Relaxed structures from a DFT study of the reaction B-O + H2O → B-OH + H-O of one molecule with one B-O bond in borophosphosilicate glass with three B and two P to 14 Si (modelled as Si28B6P4O75)

They can include metastable forms, forms that only their symmetry keeps from distorting, and reference structures, such as a clean host or a free molecule. Many lattices were held, and may come from another functional. Learned potentials proposed many of the starting structures, and made any amorphous part.

A cell of the film with the gas or its products, at a minimum along the reaction's path (6 B, 2 H, 76 O, 4 P and 28 Si atoms), relaxed in r2SCAN+rVV10:
116
Lattice="11.6022 -0.2262 0.2442 -0.2275 11.764 -0.137 0.246 -0.1383 11.7051" pbc="T T T"
B 4.739 1.133 0.086
Si 5.811 8.572 0.146
O 1.427 8.897 0.06
O 10.698 0.51 0.42
O 8.342 1.632 0.375
O 4.788 9.799 0.367
O 9.85 3.722 0.636
O 5.198 7.147 0.625
O 8.235 10.889 0.814
Si 10.223 5.258 0.977
O 7.168 8.795 0.991
Si 9.24 0.525 1.12
O 2.434 3.293 1.09
O 0.169 5.71 1.158
O 4.788 0.598 1.347
P 1.883 9.179 1.511
O 2.558 10.601 1.493
Si 4.202 10.803 1.478
B 7.866 9.813 1.564
O 4.345 4.862 1.653
O 6.888 5.574 1.89
Si 5.352 6.129 1.878
H 0.662 3.099 1.972
P 3.007 4.186 2.094
O 9.26 5.823 2.133
O 2.747 8.139 2.066
B 0.876 5.96 2.306
O 0.528 9.353 2.28
B 7.985 6.194 2.435
O 2.098 5.367 2.566
O 9.432 0.931 2.699
O 0.039 3.354 2.681
H 10.883 2.538 2.827
O 8.214 9.759 2.876
O 4.925 10.427 2.864
O 0.423 6.85 3.239
O 5.021 6.793 3.291
O 7.803 7.204 3.327
O 3.36 3.462 3.431
Si 0.062 8.389 3.552
Si 8.52 8.544 3.898
O 10.096 8.319 3.975
O 7.4 0.958 4.098
P 8.961 0.824 4.197
Si 4.514 10.273 4.415
O 2.917 10.453 4.482
O 9.385 2.221 4.793
O 5.242 2.277 4.776
Si 4.908 7.22 4.827
O 9.253 11.46 4.817
Si 3.744 2.863 4.888
O 0.792 8.949 4.852
O 4.934 8.829 4.975
Si 6.232 1.095 5.248
O 2.803 1.637 5.346
O 0.224 1.893 5.284
O 5.255 11.439 5.26
O 3.517 6.621 5.384
O 7.859 8.745 5.355
O 1.276 5.072 5.536
Si 1.772 10.008 5.537
O 6.181 6.693 5.707
Si 10.502 2.45 5.975
O 3.636 4.066 5.969
O 1.061 11.375 6.021
Si 1.433 1.216 6.101
O 10.655 4.056 6.074
B 11.575 5.046 6.113
Si 2.748 5.425 6.128
Si 7.391 7.568 6.36
O 11.193 6.309 6.531
O 6.909 1.515 6.648
O 8.703 6.595 6.655
O 2.492 9.22 6.741
P 10.059 7.065 7.313
O 10.03 1.91 7.412
O 10.28 8.5 7.353
O 1.358 1.832 7.593
O 2.558 5.853 7.665
O 6.9 8.166 7.764
Si 6.823 1.297 8.244
Si 3.011 9.41 8.238
O 4.454 8.754 8.451
O 3.034 10.998 8.546
O 5.651 0.242 8.576
O 10.029 6.371 8.731
O 8.208 0.7 8.808
Si 9.691 1.335 8.87
Si 5.767 7.926 8.876
O 3.563 1.837 8.956
Si 2 2.27 9.008
O 6.496 2.694 8.997
O 5.442 6.348 9.039
O 1.881 3.845 9.196
Si 2.136 5.429 9.167
O 1.948 8.734 9.233
Si 4.206 0.386 9.266
O 10.687 0.2 9.448
O 0.768 6.123 9.616
O 9.735 2.574 9.929
B 4.69 5.578 9.882
O 3.363 5.861 10.118
Si 10.936 6.58 10.078
O 1.227 1.539 10.226
O 6.369 8.424 10.28
Si 0.926 9.184 10.381
O 0.632 10.744 10.397
Si 6.249 3.262 10.5
O 5.225 4.482 10.463
O 11.156 8.136 10.452
Si 11.716 0.169 10.705
O 4.312 0.233 10.869
O 7.679 3.733 11.107
O 10.153 5.91 11.301
Si 9.027 2.882 11.357
O 5.637 2.135 11.481

A cell of the film with the gas or its products, at a minimum along the reaction's path (6 B, 2 H, 76 O, 4 P and 28 Si atoms), relaxed in r2SCAN+rVV10:
116
Lattice="11.6022 -0.2262 0.2442 -0.2275 11.764 -0.137 0.246 -0.1383 11.7051" pbc="T T T"
O 1.845 8.891 0.028
Si 5.942 8.501 0.062
O 8.31 1.499 0.231
O 9.983 3.477 0.398
O 5.1 9.849 0.357
O 10.697 0.448 0.499
O 5.269 7.153 0.658
O 7.399 8.626 0.754
O 8.257 10.807 0.829
O 2.597 3.295 0.884
Si 10.294 4.908 1.048
Si 9.2 0.473 1.104
O 5.097 0.687 1.229
O 0.211 5.1 1.357
O 2.844 10.741 1.369
Si 4.492 10.907 1.405
P 2.208 9.315 1.483
B 7.921 9.663 1.479
O 4.51 4.797 1.567
O 7.001 5.49 1.814
Si 5.478 6.078 1.846
P 3.151 4.125 1.937
B 1.031 5.835 2.156
O 3.06 8.343 2.165
O 0.811 9.548 2.164
O 9.324 5.271 2.29
O 2.294 5.365 2.441
B 8.124 5.933 2.45
O 9.275 0.996 2.646
O 0.583 6.99 2.715
O 8.075 9.563 2.822
O 5.087 10.562 2.853
O 3.441 3.351 3.264
O 5.159 6.652 3.302
O 8.069 6.995 3.283
Si 0.225 8.461 3.265
O 10.255 8.429 3.597
Si 8.662 8.415 3.791
O 7.257 0.975 4.042
H 10.579 5.423 4.036
P 8.817 0.783 4.122
O 2.984 10.34 4.38
Si 4.591 10.254 4.355
O 9.083 11.349 4.647
O 0.878 8.784 4.699
Si 3.642 2.853 4.795
Si 5.048 7.192 4.803
O 9.266 2.102 4.851
O 5.16 2.316 4.929
O 10.469 5.728 4.947
O 5.101 8.811 4.858
O 2.693 1.609 5.165
O 1.19 5.599 5.245
Si 6.166 1.095 5.263
O 0.136 1.996 5.252
O 8.154 8.564 5.312
O 5.191 11.438 5.29
O 3.654 6.678 5.433
Si 1.769 9.957 5.372
O 0.934 11.314 5.633
O 6.335 6.661 5.666
O 3.314 4.098 5.776
B 11.532 5.786 5.801
Si 1.338 1.148 5.923
Si 2.641 5.563 6
Si 10.301 2.154 6.13
H 9.686 4.305 6.209
Si 7.5 7.549 6.383
O 6.978 1.447 6.612
O 10.175 3.648 6.725
O 2.408 9.335 6.709
O 11.249 6.315 7.046
O 8.724 6.601 6.99
O 10.044 1.133 7.346
O 1.344 1.527 7.488
O 2.376 5.85 7.558
O 6.807 8.281 7.636
O 10.244 8.58 7.602
P 10.055 7.139 7.659
Si 6.782 1.223 8.199
Si 2.933 9.525 8.207
O 5.467 0.326 8.418
O 4.427 8.982 8.4
O 2.881 11.092 8.607
O 5.117 6.468 8.714
Si 5.657 7.994 8.729
O 8.045 0.45 8.846
Si 9.607 0.887 8.87
Si 1.808 2.181 8.883
O 6.562 2.661 8.907
O 1.518 3.753 8.877
O 3.409 1.926 9.001
Si 2.012 5.276 9.021
O 9.984 6.523 9.105
Si 4.103 0.485 9.25
O 1.913 8.75 9.184
O 10.537 -0.203 9.624
B 4.686 5.525 9.613
O 9.73 2.269 9.736
O 0.818 6.079 9.739
O 3.359 5.374 9.908
O 1.02 1.48 10.103
O 5.596 4.727 10.225
O 6.298 8.267 10.175
Si 6.373 3.345 10.368
Si 11.032 6.57 10.356
Si 1.095 9.167 10.499
O 0.752 10.716 10.594
Si 11.667 0.03 10.778
O 4.405 0.336 10.828
O 11.339 8.088 10.808
O 7.846 3.684 10.954
Si 9.092 2.688 11.165
O 5.643 2.32 11.376
O 10.313 5.878 11.607
B 5.12 1.116 11.703

A cell of the film after the reaction (6 B, 2 H, 76 O, 4 P and 28 Si atoms), relaxed in r2SCAN+rVV10:
116
Lattice="11.6022 -0.2262 0.2442 -0.2275 11.764 -0.137 0.246 -0.1383 11.7051" pbc="T T T"
Si 5.901 8.571 0.068
O 1.702 8.881 0.088
O 8.41 1.567 0.157
O 10.074 3.576 0.231
O 5.003 9.896 0.292
O 10.728 0.416 0.533
O 5.211 7.221 0.643
O 7.323 8.747 0.812
Si 10.286 5.005 0.947
O 8.192 10.937 0.919
O 2.574 3.239 0.962
Si 9.229 0.56 1.117
O 5.037 0.714 1.241
O 0.194 5.248 1.261
O 2.771 10.761 1.365
Si 4.422 10.928 1.384
O 4.419 4.858 1.536
P 2.133 9.336 1.516
B 7.895 9.759 1.53
O 6.919 5.549 1.765
Si 5.399 6.127 1.818
P 3.106 4.128 1.979
O 9.234 5.285 2.123
B 0.978 5.864 2.18
O 3.022 8.378 2.171
O 0.763 9.576 2.248
B 8.072 5.957 2.366
O 2.212 5.323 2.489
O 9.319 1.196 2.619
O 0.607 7.016 2.784
O 8.156 9.59 2.845
O 5.066 10.545 2.807
O 3.483 3.408 3.317
O 5.108 6.684 3.285
O 8.066 6.985 3.263
Si 0.226 8.459 3.352
Si 8.656 8.398 3.799
O 10.254 8.364 3.751
O 7.341 1.035 4.04
P 8.906 0.908 4.1
Si 4.619 10.265 4.332
O 3.016 10.375 4.407
O 9.228 11.459 4.553
O 10.682 5.21 4.744
Si 3.71 2.875 4.831
Si 5.019 7.205 4.791
O 0.919 8.8 4.759
O 5.108 8.821 4.849
O 9.318 2.203 4.903
O 5.218 2.311 4.909
H 9.754 5.299 4.995
Si 6.234 1.107 5.247
O 2.748 1.641 5.218
O 0.169 1.931 5.226
O 5.279 11.437 5.239
O 1.271 5.415 5.274
O 8.077 8.579 5.292
O 3.632 6.696 5.434
Si 1.826 9.959 5.417
B 11.567 5.512 5.724
O 6.298 6.647 5.65
O 1.012 11.317 5.722
Si 1.388 1.155 5.947
O 3.468 4.103 5.856
Si 2.698 5.53 6.031
Si 10.373 2.109 6.165
Si 7.48 7.518 6.349
O 7.02 1.455 6.614
O 2.486 9.318 6.736
O 8.75 6.54 6.811
O 10.393 3.563 6.891
O 11.241 6.233 6.869
O 10.018 1.027 7.313
O 1.314 1.591 7.499
P 10.084 7.069 7.497
O 10.274 8.509 7.45
O 2.421 5.856 7.58
O 6.873 8.197 7.668
H 10.295 3.549 7.856
Si 6.779 1.248 8.195
Si 3.01 9.547 8.227
O 5.447 0.376 8.383
O 4.523 9.046 8.404
O 2.898 11.12 8.598
O 5.092 6.509 8.779
Si 5.702 8.005 8.759
O 8.021 0.461 8.873
Si 9.591 0.859 8.851
Si 1.788 2.221 8.901
O 6.556 2.687 8.902
O 1.484 3.791 8.911
O 3.388 1.965 9.007
Si 2.021 5.304 9.039
O 10.009 6.466 8.956
Si 4.098 0.53 9.24
O 2.034 8.761 9.24
O 9.733 2.322 9.605
O 10.511 -0.185 9.669
B 4.675 5.546 9.662
O 0.819 6.136 9.704
O 3.35 5.376 9.954
O 0.991 1.516 10.113
Si 11.013 6.624 10.243
O 6.359 8.301 10.193
O 5.595 4.742 10.251
Si 6.389 3.368 10.37
Si 1.095 9.187 10.47
O 0.788 10.746 10.549
O 11.304 8.166 10.615
Si 11.673 0.042 10.794
O 4.414 0.39 10.813
O 7.882 3.727 10.896
Si 9.151 2.756 11.073
O 5.694 2.339 11.401
O 10.277 5.985 11.511
B 5.117 1.153 11.712

A cell of the film with the gas or its products, at a minimum along the reaction's path (6 B, 2 H, 76 O, 4 P and 28 Si atoms), relaxed in r2SCAN+rVV10:
116
Lattice="11.6022 -0.2262 0.2442 -0.2275 11.764 -0.137 0.246 -0.1383 11.7051" pbc="T T T"
Si 5.966 8.568 0.114
O 1.524 8.848 0.057
O 4.968 9.826 0.28
O 8.388 1.629 0.368
O 10.762 0.511 0.463
O 9.95 3.672 0.522
O 5.305 7.169 0.613
O 2.651 3.32 0.874
Si 10.329 5.182 0.906
O 8.287 10.934 0.885
O 7.309 8.785 0.989
Si 9.308 0.568 1.159
O 0.268 5.471 1.152
O 4.953 0.628 1.285
O 2.719 10.636 1.364
Si 4.367 10.829 1.386
P 2.036 9.228 1.472
O 4.526 4.831 1.647
B 7.991 9.807 1.583
O 7.032 5.597 1.819
Si 5.483 6.133 1.845
P 3.156 4.136 1.963
O 9.403 5.713 2.129
O 2.91 8.211 2.058
B 1.046 5.922 2.179
O 0.705 9.466 2.281
B 8.128 6.16 2.396
O 2.258 5.339 2.46
O 9.525 1.053 2.707
O 5.06 10.43 2.782
O 8.401 9.704 2.873
O 0.584 6.919 2.995
O 3.403 3.339 3.286
O 5.168 6.784 3.263
O 8.001 7.137 3.327
Si 0.256 8.42 3.486
H 10.525 5.679 3.87
Si 8.694 8.495 3.894
O 10.281 8.265 3.963
O 7.496 1.143 4.062
P 9.048 0.951 4.191
Si 4.655 10.285 4.336
H 9.872 4.331 4.449
O 10.663 4.899 4.439
O 3.056 10.449 4.423
O 5.301 2.326 4.765
Si 3.777 2.855 4.795
Si 4.974 7.226 4.788
O 1.007 8.847 4.823
O 9.502 -0.208 4.943
O 9.521 2.321 4.86
O 5.058 8.84 4.908
Si 6.317 1.157 5.205
O 0.307 1.803 5.211
O 5.396 11.468 5.158
O 2.889 1.6 5.285
O 1.256 5.15 5.281
O 3.555 6.652 5.296
O 7.999 8.701 5.327
Si 1.945 9.961 5.494
O 6.232 6.7 5.691
O 3.593 4.096 5.808
B 11.492 4.965 5.889
O 1.165 11.299 5.938
Si 1.528 1.139 6.029
Si 2.687 5.453 5.957
Si 10.635 2.316 6.109
Si 7.444 7.569 6.345
O 10.924 3.836 6.523
O 11.159 6.225 6.493
O 7.002 1.537 6.613
O 8.7 6.55 6.69
O 2.69 9.247 6.73
P 10.098 7.011 7.291
O 10.321 8.45 7.304
O 10.105 1.543 7.4
O 1.418 1.723 7.528
O 2.487 5.836 7.511
O 6.922 8.253 7.696
Si 6.851 1.294 8.201
Si 3.095 9.486 8.259
O 5.605 0.31 8.454
O 4.557 8.923 8.587
O 3.011 11.076 8.555
O 10.063 6.378 8.745
O 8.168 0.602 8.823
Si 9.695 1.13 8.889
Si 1.964 2.263 8.946
O 6.567 2.703 8.947
O 5.422 6.43 8.906
Si 5.843 7.989 8.854
O 3.55 1.916 8.982
O 1.756 3.836 9.047
Si 2.122 5.397 9.017
Si 4.211 0.464 9.238
O 2.009 8.774 9.205
O 10.647 0.004 9.548
O 0.84 6.171 9.581
B 4.74 5.588 9.742
O 9.774 2.439 9.86
O 3.395 5.733 9.947
Si 11.005 6.61 10.052
O 1.175 1.536 10.151
O 6.551 8.349 10.256
Si 6.344 3.312 10.437
O 5.392 4.583 10.372
O 11.229 8.164 10.444
Si 1.012 9.186 10.389
O 0.743 10.748 10.495
Si 11.745 0.124 10.743
O 4.42 0.292 10.828
O 7.793 3.741 11.028
Si 9.097 2.828 11.28
O 10.27 5.945 11.316
O 5.716 2.215 11.44
B 5.098 1.055 11.743

A cell of the film with the gas or its products, at a minimum along the reaction's path (6 B, 2 H, 76 O, 4 P and 28 Si atoms), relaxed in r2SCAN+rVV10:
116
Lattice="11.6022 -0.2262 0.2442 -0.2275 11.764 -0.137 0.246 -0.1383 11.7051" pbc="T T T"
O 1.62 8.883 -0.004
Si 5.929 8.576 0.101
O 10.832 0.485 0.341
O 8.462 1.577 0.294
O 4.915 9.815 0.306
O 9.969 3.649 0.601
O 5.286 7.162 0.567
O 8.39 10.854 0.767
O 2.646 3.344 0.867
Si 10.341 5.175 0.971
O 7.272 8.791 0.968
Si 9.385 0.498 1.057
O 0.283 5.495 1.214
O 4.91 0.613 1.29
Si 4.34 10.816 1.424
P 2.041 9.171 1.458
B 8.008 9.79 1.526
O 2.698 10.599 1.454
O 4.511 4.859 1.636
O 7.041 5.621 1.754
Si 5.506 6.138 1.812
P 3.166 4.137 1.966
O 2.902 8.139 2.035
O 9.404 5.734 2.14
O 0.667 9.331 2.199
B 1.037 5.89 2.281
O 2.249 5.284 2.546
B 8.119 6.096 2.46
O 9.578 0.914 2.628
O 8.382 9.731 2.832
O 5.077 10.44 2.804
O 0.603 6.835 3.164
O 5.199 6.796 3.238
O 3.465 3.304 3.259
O 7.958 7.168 3.298
Si 0.222 8.37 3.48
Si 8.678 8.502 3.842
O 10.258 8.279 3.925
O 7.57 0.962 4.041
P 9.13 0.834 4.119
O 7.763 4.532 4.155
H 8.451 3.895 4.403
Si 4.678 10.277 4.357
O 3.082 10.456 4.431
O 5.388 2.255 4.672
O 9.546 2.252 4.716
Si 3.887 2.827 4.75
Si 5.067 7.226 4.767
O 0.957 8.935 4.775
O 9.445 11.506 4.776
O 5.105 8.834 4.919
H 7.47 4.965 4.969
Si 6.388 1.1 5.174
O 0.401 1.945 5.184
O 5.428 11.436 5.202
O 2.964 1.613 5.275
O 3.668 6.643 5.324
O 8.036 8.743 5.307
O 1.396 5.101 5.454
Si 1.919 10.009 5.463
O 6.34 6.698 5.668
O 3.767 4.075 5.778
B 0.102 5.285 5.834
Si 10.66 2.447 5.917
O 1.18 11.376 5.914
Si 1.583 1.214 6.014
O 10.787 4.061 6.014
Si 2.889 5.424 6.022
Si 7.54 7.597 6.326
O 11.322 6.303 6.539
O 7.046 1.548 6.576
O 8.827 6.593 6.654
O 2.626 9.233 6.682
O 10.199 1.888 7.344
P 10.184 7.056 7.322
O 10.408 8.491 7.362
O 1.499 1.818 7.509
O 2.714 5.792 7.576
O 7.031 8.21 7.713
Si 6.959 1.298 8.171
Si 3.14 9.411 8.182
O 4.584 8.758 8.401
O 5.787 0.24 8.494
O 3.165 10.996 8.499
O 8.348 0.692 8.713
O 10.148 6.354 8.735
Si 9.837 1.306 8.801
Si 5.903 7.943 8.827
O 3.702 1.832 8.877
Si 2.135 2.247 8.933
O 6.633 2.688 8.937
O 5.592 6.361 8.968
O 2.004 3.82 9.127
Si 2.284 5.397 9.084
Si 4.348 0.386 9.2
O 2.074 8.718 9.162
O 10.825 0.163 9.373
O 0.919 6.104 9.532
B 4.843 5.579 9.806
O 9.88 2.538 9.867
O 3.511 5.844 10.027
O 1.366 1.5 10.138
Si 11.092 6.543 10.064
O 6.502 8.43 10.236
Si 1.077 9.159 10.334
O 0.767 10.714 10.342
Si 0.25 0.365 10.39
Si 6.395 3.262 10.441
O 5.392 4.497 10.397
O 11.312 8.096 10.448
O 4.462 0.243 10.802
O 7.833 3.709 11.038
Si 9.161 2.831 11.296
O 10.351 5.862 11.304
O 5.776 2.145 11.426
B 5.119 1.007 11.732

A cell of the film with the gas or its products, at a minimum along the reaction's path (6 B, 2 H, 76 O, 4 P and 28 Si atoms), relaxed in r2SCAN+rVV10:
116
Lattice="11.6022 -0.2262 0.2442 -0.2275 11.764 -0.137 0.246 -0.1383 11.7051" pbc="T T T"
Si 6.032 8.45 0.06
O 8.247 1.512 0.302
O 5.083 9.747 0.258
O 10.659 0.511 0.375
O 9.873 3.473 0.583
O 5.368 7.066 0.599
O 2.691 3.305 0.821
O 8.264 10.821 0.832
O 7.4 8.633 0.909
Si 9.216 0.488 1.092
O 5.11 0.599 1.146
Si 10.331 4.921 1.083
O 0.27 5.072 1.329
Si 4.526 10.816 1.323
P 2.191 9.268 1.404
O 2.873 10.677 1.368
B 8.025 9.679 1.529
O 4.623 4.717 1.643
Si 5.564 6.04 1.834
P 3.208 4.107 1.914
O 7.102 5.502 1.873
O 3.023 8.238 2.024
B 1.087 5.806 2.129
O 0.81 9.476 2.147
O 9.44 5.462 2.309
O 2.375 5.384 2.358
B 8.202 6.01 2.5
O 9.452 0.958 2.64
O 5.211 10.469 2.737
O 0.59 6.917 2.753
O 8.414 9.598 2.826
O 5.199 6.694 3.24
O 3.333 3.318 3.262
Si 0.353 8.409 3.33
O 8.1 7.059 3.353
O 10.391 8.31 3.893
Si 8.779 8.432 3.877
O 7.421 1.25 3.969
P 8.953 0.932 4.117
H 10.752 5.881 4.095
Si 4.771 10.264 4.273
O 3.168 10.38 4.362
Si 5.064 7.19 4.748
O 1.165 8.72 4.675
O 5.209 2.309 4.765
O 9.536 2.259 4.757
Si 3.684 2.812 4.768
O 5.185 8.807 4.81
O 9.044 11.511 4.766
O 10.555 5.376 4.901
O 1.292 5.415 5.087
O 5.45 11.457 5.128
Si 6.291 1.183 5.156
O 0.198 1.458 5.152
O 2.795 1.546 5.218
B 0.018 4.951 5.238
O 3.658 6.64 5.322
O 8.144 8.641 5.345
Si 2.069 9.831 5.41
O 6.321 6.678 5.65
O 3.45 4.05 5.786
Si 2.695 5.491 5.91
O 1.235 11.121 5.886
Si 1.487 0.964 5.977
Si 10.644 2.19 5.976
H 10.702 6.622 6.126
O 11.314 3.64 6.241
Si 7.373 7.671 6.393
O 6.991 1.581 6.547
O 2.802 9.155 6.681
O 10.96 7.15 6.915
O 8.521 6.765 7.15
O 10.053 1.672 7.364
O 2.342 5.843 7.438
O 1.359 1.564 7.467
O 6.568 8.47 7.538
P 9.754 7.445 7.874
Si 6.826 1.305 8.126
O 9.601 8.841 8.248
Si 2.992 9.486 8.244
O 5.552 0.344 8.356
O 2.939 11.09 8.473
O 8.136 0.585 8.73
O 5.262 6.465 8.726
Si 9.654 1.133 8.821
Si 5.697 8.024 8.817
O 4.377 8.947 8.84
O 3.484 1.913 8.922
Si 1.886 2.201 8.855
O 6.577 2.716 8.88
O 1.618 3.772 8.862
Si 2.035 5.32 8.935
O 9.968 6.471 9.094
O 1.766 8.824 9.052
Si 4.164 0.463 9.16
O 10.632 0.004 9.437
B 4.706 5.559 9.594
O 0.823 6.105 9.629
O 3.36 5.538 9.823
O 9.714 2.393 9.856
O 1.126 1.515 10.102
O 5.491 4.674 10.249
O 6.54 8.207 10.182
Si 11.036 6.541 10.316
Si 6.334 3.333 10.361
Si 1.012 9.197 10.42
O 0.661 10.74 10.508
Si 11.675 0.114 10.679
O 4.414 0.258 10.742
O 11.303 8.059 10.8
O 7.765 3.704 11.028
O 5.622 2.246 11.311
Si 9.019 2.729 11.28
B 5.12 1.036 11.628
O 10.374 5.788 11.554
O 2.047 8.819 11.638

A cell of the film after the reaction (6 B, 2 H, 76 O, 4 P and 28 Si atoms), relaxed in r2SCAN+rVV10:
116
Lattice="11.6022 -0.2262 0.2442 -0.2275 11.764 -0.137 0.246 -0.1383 11.7051" pbc="T T T"
Si 5.95 8.502 0.111
O 1.592 8.944 0.104
O 4.98 9.782 0.301
O 10.66 0.524 0.403
O 8.276 1.609 0.376
O 9.856 3.628 0.614
O 5.289 7.11 0.623
O 8.217 10.879 0.788
O 2.657 3.246 0.912
Si 10.272 5.15 0.939
O 7.31 8.706 0.963
Si 9.211 0.522 1.111
O 0.238 5.479 1.052
O 5.037 0.614 1.226
O 2.769 10.71 1.414
Si 4.423 10.834 1.385
P 2.094 9.3 1.529
B 7.973 9.758 1.522
O 4.531 4.769 1.666
O 7.034 5.565 1.871
Si 5.484 6.077 1.857
P 3.124 4.133 1.963
B 0.978 5.893 2.126
O 2.98 8.293 2.107
O 9.396 5.711 2.168
O 2.247 5.377 2.339
O 0.767 9.539 2.349
B 8.133 6.151 2.439
O 9.443 0.921 2.681
O 8.406 9.708 2.805
O 5.099 10.467 2.799
O 0.585 6.965 2.876
O 5.145 6.735 3.268
O 7.993 7.17 3.326
O 3.3 3.414 3.352
Si 0.246 8.41 3.445
H 10.632 3.785 3.717
O 11.474 4.246 3.847
Si 8.694 8.527 3.869
O 7.408 1.099 4.028
O 10.289 8.352 3.965
P 8.953 0.865 4.16
Si 4.663 10.249 4.334
O 3.054 10.333 4.42
O 5.217 2.276 4.728
O 9.475 2.236 4.781
Si 3.708 2.827 4.808
Si 5.049 7.199 4.789
O 9.136 11.485 4.823
B 0.266 4.601 4.911
O 0.988 8.725 4.861
O 5.111 8.814 4.891
O 1.418 5.282 5.12
Si 6.251 1.133 5.191
O 0.188 1.548 5.207
O 5.334 11.444 5.198
O 2.788 1.576 5.254
O 7.995 8.775 5.299
O 3.676 6.624 5.396
Si 1.96 9.859 5.504
O 6.33 6.695 5.661
O 3.571 4.021 5.899
Si 1.473 1.034 6.03
Si 10.591 2.242 6.008
Si 2.765 5.439 5.987
H 0.188 7.561 6.03
O 1.19 11.192 5.964
O 11.154 3.757 6.157
Si 7.438 7.67 6.342
O 6.94 1.553 6.583
O 11.202 6.668 6.689
O 8.729 6.757 6.798
O 2.671 9.148 6.762
O 10.027 1.757 7.413
O 1.358 1.669 7.508
O 2.404 5.834 7.499
P 10.024 7.343 7.482
O 6.787 8.339 7.649
O 10.112 8.795 7.584
Si 6.808 1.322 8.175
Si 3.027 9.47 8.296
O 5.57 0.331 8.455
O 2.963 11.072 8.522
O 4.477 8.935 8.696
O 8.139 0.641 8.779
O 5.33 6.434 8.833
O 9.998 6.571 8.848
Si 5.773 7.99 8.845
Si 9.65 1.204 8.874
Si 1.91 2.242 8.916
O 6.542 2.742 8.906
O 3.498 1.904 8.956
O 1.687 3.815 8.993
Si 2.043 5.378 9.003
Si 4.164 0.456 9.223
O 1.905 8.787 9.223
O 10.627 0.06 9.464
O 0.767 6.149 9.581
B 4.677 5.587 9.693
O 9.72 2.456 9.914
O 3.331 5.704 9.917
O 1.137 1.536 10.143
Si 10.963 6.611 10.154
O 6.517 8.274 10.246
O 5.36 4.612 10.332
Si 6.298 3.331 10.402
Si 0.987 9.205 10.472
O 0.66 10.758 10.492
Si 11.679 0.14 10.704
O 11.233 8.119 10.673
O 4.365 0.266 10.814
O 7.729 3.746 11.043
Si 9.018 2.823 11.328
O 10.166 5.852 11.313
O 5.646 2.214 11.359
B 5.083 1.038 11.697
